Relaxed structures from a DFT study of interstitial F next to interstitial H in In2O3 (Ia-3)

They can include metastable forms and reference structures, such as a clean host or a free molecule. Learned potentials proposed many of the starting structures, and made any amorphous part.

A periodic cell (FHIn64O96, charge +1, net moment 1 μB), relaxed in HSEsol:
162
Lattice="-10.0584 0 10.0584 -10.0584 0 -10.0584 0 -10.0584 -10.0584" pbc="T T T"
O -8.843 -9.041 -16.58
O -11.579 -8.934 -16.297
In -10.053 -7.566 -15.427
In -7.509 -9.742 -15.048
O -13.502 -8.868 -14.018
O -8.957 -8.516 -13.89
O -11.159 -6.599 -13.906
O -6.206 -8.951 -13.522
In -4.682 -10.054 -12.566
In -12.571 -7.55 -12.575
In -7.55 -7.548 -12.579
In -10.399 -5.04 -12.589
O -11.246 -8.95 -11.608
O -8.871 -6.132 -11.618
O -13.988 -8.51 -11.262
O -6.133 -6.586 -11.258
O -11.184 -3.487 -11.261
O -3.919 -8.498 -11.243
O -11.611 -6.209 -11.171
O -8.512 -8.857 -11.149
In -10.063 -7.527 -10.401
In -12.569 -9.715 -10.065
In -2.538 -9.708 -10.077
In -7.526 -5.38 -10.096
In -12.595 -4.702 -10.066
In -10.148 -2.499 -9.772
In -15.093 -7.554 -9.728
In -5.051 -7.546 -9.719
O -1.54 -7.932 -9.186
F -19.511 -9.296 -9.126
O -16.635 -8.896 -8.956
O -6.607 -8.849 -8.959
O -13.541 -6.218 -8.957
O -3.527 -6.191 -8.966
O -11.149 -8.483 -8.874
O -8.973 -6.466 -8.88
O -8.519 -3.809 -8.939
O -13.988 -3.476 -8.871
O -11.583 -1.069 -8.897
O -13.894 -8.957 -8.517
O -3.875 -8.966 -8.485
O -16.277 -6.16 -8.504
O -6.239 -6.103 -8.515
O -11.257 -3.884 -8.518
O -8.855 -1.453 -8.422
In -10.395 -10.053 -7.556
In -17.624 -7.59 -7.563
In -4.68 -5.008 -7.564
In -12.581 -7.544 -7.549
In -7.548 -7.511 -7.543
In -14.762 -5.044 -7.541
In -9.762 -4.99 -7.489
In -7.416 -2.588 -7.457
In -12.611 -2.514 -7.541
In -2.639 -7.56 -7.417
In -10.305 -0.16 -7.416
O -8.869 -8.933 -6.625
O -1.214 -6.168 -6.563
O -11.268 -6.118 -6.582
O -16.288 -3.936 -6.583
O -13.91 -1.107 -6.58
O -6.18 -3.975 -6.528
O -16.193 -8.523 -6.217
O -6.135 -8.494 -6.234
O -13.987 -6.589 -6.218
O -3.975 -6.543 -6.19
O -8.929 -3.489 -6.179
O -11.182 -1.635 -6.178
O -11.612 -8.865 -6.146
O -18.58 -6.259 -6.148
O -8.518 -6.205 -6.133
O -13.553 -3.849 -6.132
O -3.458 -3.838 -6.135
O -6.535 -1.21 -6.094
In -10.068 -7.541 -5.387
In -15.106 -2.523 -5.367
In -4.986 -2.527 -5.33
In -7.549 -9.716 -5.059
In -12.588 -5.369 -5.019
In -2.511 -5.359 -5.014
In -17.617 -4.711 -5.039
In -7.551 -4.704 -4.989
In -12.581 -0.366 -5.028
In -5.027 -7.558 -4.684
In -15.087 -7.548 -4.693
In -10.05 -2.542 -4.64
O -13.527 -8.873 -3.918
O -8.942 -8.499 -3.902
O -16.649 -6.224 -3.933
O -6.555 -6.214 -3.939
O -11.619 -3.85 -3.91
O -1.549 -3.843 -3.923
O -8.502 -1.2 -3.909
O -11.161 -6.583 -3.849
O -16.204 -3.486 -3.842
O -6.128 -3.479 -3.824
O -13.992 -1.558 -3.844
O -3.912 -1.543 -3.825
O -6.187 -8.972 -3.52
O -13.906 -6.14 -3.477
O -3.833 -6.137 -3.472
O -18.932 -3.927 -3.474
O -11.246 -1.101 -3.477
O -8.869 -3.937 -3.442
In -9.693 -10.056 -2.559
In -7.502 -7.53 -2.578
In -12.553 -7.547 -2.524
In -15.429 -5.028 -2.528
In -10.411 -5.039 -2.497
In -5.354 -5.026 -2.505
In -17.606 -2.512 -2.517
In -12.58 -2.511 -2.513
In -7.537 -2.515 -2.495
In -2.515 -2.512 -2.524
In -14.751 -0.007 -2.52
In -9.721 -0.001 -2.503
O -11.199 -8.964 -1.552
O -8.849 -6.14 -1.576
O -13.922 -3.91 -1.555
O -3.84 -3.914 -1.552
O -16.28 -1.115 -1.551
O -6.209 -1.094 -1.545
O -8.371 -8.898 -1.283
O -6.119 -6.572 -1.196
O -11.169 -3.462 -1.186
O -19.023 -1.54 -1.158
O -8.953 -1.547 -1.181
O -11.633 -6.202 -1.117
O -16.659 -3.843 -1.095
O -6.576 -3.838 -1.092
O -13.536 -1.181 -1.108
O -3.462 -1.194 -1.089
In -9.899 -7.614 -0.409
In -15.097 -2.496 -0.342
In -5.035 -2.51 -0.336
In -7.531 -5.37 0.004
In -12.59 -4.656 -0.011
In -17.633 -0.33 0.002
In -7.553 -0.336 0.006
In -10.058 -2.518 0.343
H -12.101 -7.241 0.39
O -8.518 -3.853 1.101
O -11.607 -1.179 1.1
O -8.943 -6.584 1.173
O -13.991 -3.445 1.19
O -16.206 -1.55 1.2
O -6.144 -1.552 1.188
O -11.259 -3.932 1.554
O -8.872 -1.114 1.556
In -9.743 -5.063 2.498
In -12.561 -2.503 2.516
In -7.559 -2.534 2.511
In -15.41 -0.004 2.521
In -5.4 -0.009 2.514
O -13.885 -1.103 3.488
O -8.97 -3.514 3.836
O -11.147 -1.544 3.839
O -6.595 -1.198 3.918
In -12.557 -0.331 5.029
In -10.054 -2.522 5.358
O -8.497 -1.196 6.121
O -11.237 -1.11 6.576

A periodic cell (FHIn64O96), relaxed in HSEsol:
162
Lattice="-10.0584 0 10.0584 -10.0584 0 -10.0584 0 -10.0584 -10.0584" pbc="T T T"
O -8.843 -8.983 -16.556
O -11.574 -8.919 -16.297
In -10.052 -7.549 -15.418
In -7.511 -9.733 -15.058
O -13.503 -8.861 -14.015
O -8.961 -8.508 -13.879
O -11.161 -6.585 -13.898
O -6.207 -8.948 -13.524
In -4.681 -10.051 -12.569
In -12.57 -7.543 -12.57
In -7.551 -7.545 -12.573
In -10.395 -5.028 -12.565
O -11.251 -8.955 -11.609
O -8.877 -6.142 -11.613
O -13.992 -8.501 -11.26
O -6.136 -6.589 -11.253
O -8.508 -8.874 -11.158
O -3.916 -8.495 -11.241
O -11.612 -6.21 -11.16
O -11.157 -3.469 -11.23
In -10.065 -7.552 -10.398
In -12.583 -9.716 -10.06
In -2.523 -9.707 -10.07
In -7.549 -5.393 -10.066
In -12.573 -4.686 -10.054
In -15.098 -7.546 -9.723
In -5.052 -7.547 -9.716
In -10.042 -2.534 -9.697
O -1.576 -7.89 -9.205
F -19.559 -9.143 -9.102
O -6.591 -8.875 -8.962
O -13.54 -6.21 -8.958
O -3.532 -6.176 -8.971
O -16.644 -8.873 -8.95
O -11.179 -8.508 -8.875
O -8.969 -6.61 -8.869
O -8.499 -3.91 -8.949
O -13.982 -3.465 -8.87
O -11.581 -1.068 -8.899
O -13.91 -8.952 -8.512
O -3.87 -8.96 -8.479
O -16.277 -6.142 -8.503
O -6.231 -6.135 -8.501
O -11.252 -3.892 -8.497
O -8.837 -1.318 -8.405
In -10.405 -10.055 -7.551
In -17.636 -7.57 -7.564
In -4.699 -5.002 -7.566
In -12.583 -7.544 -7.55
In -7.55 -7.548 -7.547
In -14.755 -5.032 -7.544
In -9.718 -5.036 -7.543
In -7.483 -2.595 -7.528
In -12.589 -2.498 -7.548
In -2.635 -7.551 -7.411
In -10.267 -0.144 -7.433
O -8.873 -8.962 -6.604
O -11.253 -6.127 -6.596
O -1.217 -6.148 -6.555
O -16.284 -3.93 -6.583
O -13.907 -1.105 -6.578
O -6.196 -3.952 -6.548
O -16.19 -8.506 -6.218
O -6.13 -8.506 -6.228
O -13.983 -6.58 -6.219
O -3.976 -6.534 -6.188
O -8.947 -3.507 -6.189
O -11.179 -1.611 -6.176
O -11.616 -8.867 -6.14
O -18.581 -6.228 -6.144
O -8.503 -6.225 -6.132
O -13.544 -3.84 -6.136
O -3.469 -3.832 -6.132
O -6.557 -1.206 -6.11
In -10.063 -7.542 -5.389
In -15.097 -2.521 -5.367
In -5.012 -2.511 -5.347
In -7.548 -9.719 -5.048
In -12.577 -5.365 -5.034
In -2.514 -5.344 -5.007
In -17.614 -4.695 -5.032
In -7.551 -4.698 -5.013
In -12.573 -0.352 -5.035
In -5.03 -7.551 -4.684
In -15.09 -7.538 -4.694
In -10.048 -2.539 -4.661
O -13.53 -8.868 -3.921
O -8.943 -8.494 -3.893
O -11.161 -6.578 -3.857
O -16.651 -6.217 -3.929
O -6.557 -6.205 -3.937
O -11.62 -3.843 -3.916
O -1.547 -3.834 -3.908
O -8.503 -1.194 -3.915
O -16.202 -3.476 -3.843
O -6.13 -3.476 -3.831
O -13.991 -1.545 -3.845
O -3.912 -1.547 -3.825
O -6.189 -8.961 -3.516
O -13.908 -6.131 -3.481
O -3.834 -6.131 -3.47
O -18.93 -3.92 -3.467
O -8.867 -3.93 -3.452
O -11.245 -1.099 -3.479
In -7.506 -7.524 -2.57
In -9.689 -10.05 -2.539
In -12.559 -7.539 -2.529
In -15.435 -5.025 -2.518
In -10.412 -5.023 -2.51
In -5.353 -5.017 -2.508
In -17.603 -2.504 -2.497
In -12.581 -2.502 -2.518
In -7.537 -2.512 -2.506
In -2.497 -2.501 -2.502
In -14.76 -0.002 -2.513
In -9.72 -0.001 -2.508
O -11.205 -8.949 -1.557
O -8.85 -6.118 -1.581
O -13.919 -3.9 -1.561
O -6.207 -1.096 -1.551
O -3.831 -3.911 -1.549
O -16.291 -1.093 -1.54
O -8.383 -8.882 -1.267
O -6.12 -6.561 -1.194
O -11.17 -3.449 -1.188
O -8.951 -1.553 -1.186
O -19.024 -1.538 -1.156
O -11.638 -6.176 -1.139
O -16.649 -3.847 -1.104
O -6.572 -3.831 -1.097
O -13.539 -1.177 -1.11
O -3.466 -1.184 -1.09
In -9.925 -7.568 -0.414
In -15.112 -2.488 -0.345
In -5.028 -2.508 -0.338
In -7.531 -5.353 0.005
In -12.595 -4.641 -0.015
In -7.55 -0.344 0.001
In -17.683 -0.314 0.056
In -10.061 -2.51 0.343
H -12.176 -7.214 0.396
O -8.514 -3.83 1.101
O -11.616 -1.185 1.102
O -8.946 -6.536 1.171
O -13.995 -3.44 1.187
O -6.142 -1.56 1.187
O -16.196 -1.543 1.195
O -11.261 -3.925 1.553
O -8.876 -1.104 1.553
In -9.743 -5.042 2.506
In -12.573 -2.502 2.519
In -7.557 -2.523 2.514
In -15.431 -0.004 2.52
In -5.391 -0.013 2.514
O -13.89 -1.094 3.487
O -8.968 -3.493 3.842
O -11.155 -1.549 3.844
O -6.591 -1.197 3.921
In -12.564 -0.334 5.033
In -10.052 -2.513 5.37
O -8.496 -1.192 6.131
O -11.235 -1.098 6.582
